Relaxed surfaces of Hg3BeS4 (Pmn21)

Miller indices refer to the conventional cell with roughly a = 7.9 Å, b = 6.9 Å, c = 6.5 Å. A slab's termination, or an adsorbate's site, needn't be the most stable one. Unless it was free, the lattice is the bulk crystal's, which may come from another functional.

A (012) slab (8 Be, 24 Hg and 32 S atoms), relaxed in r2SCAN+rVV10 with the first 23 atoms held:
64
Lattice="7.8699 0 0 0 15.1873 0 0 0 25.4447" pbc="T T F"
S 0 1.044 10.845
Hg 3.935 14.274 10.964
S 3.935 1.637 11.061
Be 0 14.138 11.053
Hg 1.99 5.575 11.438
Hg 5.88 5.575 11.438
S 3.935 7.221 11.523
S 0 7.015 12.12
S 1.741 13.538 12.096
S 6.129 13.538 12.096
Hg 1.945 11.017 12.466
Hg 5.925 11.017 12.466
Hg 0 2.36 13.028
Be 3.935 2.515 12.978
S 2.194 3.703 13.167
S 5.676 3.703 13.167
S 0 10.049 13.8
Hg 3.935 8.092 13.918
Be 0 7.956 14.007
S 3.935 10.643 14.015
Hg 1.99 14.58 14.392
Hg 5.88 14.58 14.392
S 3.935 1.039 14.477
S 2.278 1.026 7.241
S 5.533 1.112 7.194
Hg 7.825 0.456 7.361
S 0.084 7.14 7.699
Hg 5.59 7.385 7.713
Be 3.931 15.131 7.655
S 3.407 8.036 7.995
S 4.228 13.322 8.509
Be 0.128 5.306 8.656
Hg 2.279 11.983 9.021
S 0.126 13.374 9.027
S 6.148 4.642 9.092
S 1.972 4.671 9.07
Hg 6.408 11.643 9.239
Hg 5.896 2.229 9.572
Hg 1.899 2.274 9.589
Hg 0.078 8.239 9.936
Be 3.73 8.61 9.898
S 2.053 9.885 10.246
S 5.611 9.689 10.284
S 1.737 7.255 14.979
S 6.132 7.251 14.977
S -0.001 0.827 15.186
Hg 1.947 4.542 15.543
Hg 5.924 4.544 15.545
Be 3.928 11.362 16.032
S 2.157 12.567 16.089
S 5.699 12.571 16.09
Hg 7.859 11.044 16.158
S 0 3.966 16.973
Hg 1.964 8.674 16.956
Hg 5.89 8.67 16.951
Be -0.001 1.932 17.105
S 3.934 4.77 17.053
Hg 3.934 2.355 17.467
Hg 2.016 14.432 17.522
Hg 5.848 14.436 17.523
S 3.931 10.048 17.614
S 7.862 9.638 18.203
S 1.714 1.379 18.36
S 6.154 1.381 18.361

A (310) slab (10 Be, 30 Hg and 40 S atoms), relaxed in r2SCAN+rVV10 with the first 31 atoms held:
80
Lattice="6.5483 0 0 0 22.0096 0 0 0 26.593" pbc="T T F"
Be 0.062 1.114 11.006
S 4.502 1.147 11.019
S 1.228 13.057 11.365
Be 3.336 13.09 11.378
Hg 6.54 19.228 11.597
S 4.019 19.186 11.847
Hg 3.266 9.196 11.97
S 4.052 14.937 12.085
S 0.745 9.061 12.184
Hg 0.041 15.168 12.173
S 4.019 11.542 12.65
Hg 3.315 5.435 12.66
S 0.778 5.665 12.749
Hg 6.54 11.407 12.864
S 0.745 1.417 12.987
Hg 3.266 1.374 13.236
Be 0.062 7.512 13.456
S 4.502 7.545 13.468
S 1.228 19.456 13.815
Be 3.336 19.489 13.828
Hg 6.54 3.617 14.047
S 4.019 3.575 14.297
Hg 3.266 15.594 14.42
S 4.052 21.336 14.535
S 0.745 15.459 14.634
Hg 0.041 21.566 14.623
Hg 3.315 11.833 15.11
S 4.019 17.941 15.1
S 0.778 12.064 15.199
Hg 6.54 17.805 15.314
S 0.745 7.815 15.436
S 0.687 18.139 7.172
S 0.642 14.861 7.631
Hg 2.977 18.761 7.662
S 3.975 20.984 7.775
S 0.584 10.564 7.997
Hg 6.22 20.108 8.175
Hg 2.955 14.742 8.324
Be 0.06 16.648 8.534
S 4.446 16.77 8.465
S 1.225 6.636 8.753
Hg 2.864 10.653 8.802
Hg 0.116 12.821 8.994
S 4.069 12.763 9.427
Be 3.063 6.783 9.478
S 0.65 2.562 9.615
S 4.065 8.555 9.588
Hg 0.144 8.712 9.684
Hg 2.994 2.911 10.05
S 4.097 5.176 10.214
Hg 3.275 21.044 10.237
S 0.739 21.262 10.243
Hg 0.184 4.951 10.282
S 0.731 17.008 10.528
Hg 3.285 16.993 10.794
Hg 3.269 7.564 15.765
Be 0.045 13.911 15.891
S 4.476 13.945 15.958
Be 3.355 3.861 16.318
S 1.193 3.818 16.357
Hg 6.231 5.844 16.55
Hg 0.04 9.997 16.574
S 4.015 9.937 16.701
Hg 3.462 21.994 16.996
S 0.826 21.772 17.072
Hg 6.24 1.989 17.246
S 3.925 5.666 17.242
Hg 3.394 18.282 17.598
S 3.903 2.372 17.673
S 0.773 18.397 17.707
Be 6.332 20.171 17.816
S 0.768 14.183 17.863
Be 3.105 10.779 18.334
Hg 3.332 14.265 18.309
Hg 6.133 16.258 18.504
S 4.5 20.336 18.551
S 1.254 10.141 18.808
Hg 6.273 12.054 18.985
S 3.866 16.472 19.332
S 3.926 12.137 19.576

A (120) slab (8 Be, 24 Hg and 32 S atoms), relaxed in r2SCAN+rVV10:
64
Lattice="6.5483 0 0 0 17.1664 0 0 0 26.0875" pbc="T T F"
S 4.568 14.86 6.961
S 0.716 16.917 7.216
Be 6.424 15.145 7.657
Hg 3.089 16.662 7.658
S 4.054 4.134 7.837
S 4.009 11.039 8.103
Hg 6.231 5.062 8.272
S 0.815 7.201 8.278
Hg 3.034 6.25 8.554
Hg 3.445 13.404 8.714
S 0.833 13.677 8.721
Hg 6.275 11.408 8.962
Hg 0.034 1.014 9.3
S 4.052 1.104 9.423
S 1.253 3.221 9.45
Be 3.381 3.102 9.558
Be 0.103 7.745 10.188
S 4.522 7.698 10.157
Hg 3.32 9.98 10.26
S 0.788 9.726 10.502
S 4.069 14.254 11.108
Hg 0.038 14.582 11.069
S 4.095 3.976 11.356
Hg 3.358 16.711 11.359
S 0.819 16.936 11.496
Hg 0.099 3.93 11.612
S 0.807 6.48 11.757
Hg 3.359 6.4 12.025
S 4.058 11.066 12.497
Hg 0.028 10.847 12.716
S 1.283 13.069 12.686
Be 3.397 13.071 12.738
Be 0.123 0.488 13.349
S 4.557 0.49 13.402
Hg 3.302 2.711 13.372
S 0.783 2.492 13.59
Hg 0.085 7.158 14.062
S 4.082 7.079 14.331
Hg 3.373 9.629 14.475
S 4.093 13.788 14.591
S 0.82 9.582 14.731
Hg 0.083 14.013 14.728
Hg 3.312 16.142 15.019
S 0.795 16.47 14.98
S 4.062 3.832 15.586
Hg 0.046 3.579 15.827
Be 3.377 5.813 15.899
S 1.248 5.86 15.93
Be 0.107 10.457 16.529
S 4.528 10.337 16.638
S 0.778 12.454 16.665
Hg 3.308 12.545 16.787
Hg 3 2.15 17.125
Hg 0.17 0.155 17.374
S 4.107 17.047 17.366
Hg 6.308 7.309 17.533
S 4.09 6.358 17.81
Hg 2.957 8.497 17.816
S 0.735 2.52 17.985
S 0.78 9.424 18.251
Hg 6.363 14.062 18.429
Be 3.15 15.58 18.431
S 3.99 13.808 18.872
S 1.294 15.865 19.126

A (112) slab (8 Be, 24 Hg and 32 S atoms), relaxed in r2SCAN+rVV10 with the first 27 atoms held:
64
Lattice="10.4345 0 0 -1.4368 12.235 0 0 0 25.7806" pbc="T T F"
S 7.587 6.691 10.736
Be 8.215 11.508 10.752
S 6.25 12.208 11.117
Be 8.25 4.728 11.172
Hg 4.498 10.367 11.392
Hg 4.533 3.587 11.812
S 3.693 5.992 11.751
S -0.221 4.759 11.96
Hg 0.853 9.417 12.052
S 2.337 11.492 12.142
S 8.877 10.277 12.341
Hg 0.678 2.432 12.601
S 6.951 3.851 12.574
Hg 7.432 8.21 12.759
Hg 7.467 1.429 13.179
S 5.014 8.786 13.323
S 3.088 2.326 13.502
Be 3.716 7.143 13.518
Be 3.751 0.363 13.937
S 1.752 7.843 13.882
Hg -0.001 6.002 14.157
S 9.628 1.627 14.516
Hg 9.032 11.456 14.578
S 5.715 0.394 14.726
Hg 6.789 5.052 14.817
S 8.273 7.127 14.908
S 4.378 5.911 15.106
S 1.878 11.242 7.797
S 5.345 5.081 7.916
Hg -0.409 10.911 8.088
S 1.933 4.462 8.212
Be 3.868 3.967 8.534
Be 2.402 9.581 8.821
S 7.911 10.41 8.913
Hg 4.794 7.076 8.972
Hg 0.135 3.064 9.072
S 4.383 9.426 9.061
S 8.265 3.878 9.19
S 4.487 2.307 9.564
Hg 9.077 8.205 9.642
Hg 7.012 1.908 9.731
S 1.133 8.253 9.725
Hg 2.946 0.428 10.063
Hg 1.65 5.658 10.44
S 0.502 0.931 10.503
S 1.039 11.674 15.339
Hg 4.564 10.131 15.417
Hg 2.721 3.976 15.564
S 7.235 10.154 16.027
Hg 1.133 8.759 16.144
S 0.42 4.563 16.222
Be 9.729 2.833 16.3
Hg 5.314 1.884 16.547
S 7.664 3.316 16.638
Be 8.213 8.381 16.771
Hg 2.107 1.131 17.075
Hg 4.762 7.45 17.098
S 3.373 9.442 17.419
Hg 7.975 11.89 17.435
Hg 7.513 5.341 17.817
S -0.564 8.88 17.775
S 3.695 2.923 17.888
S -0.141 1.735 18.073
S 6.945 7.531 18.333
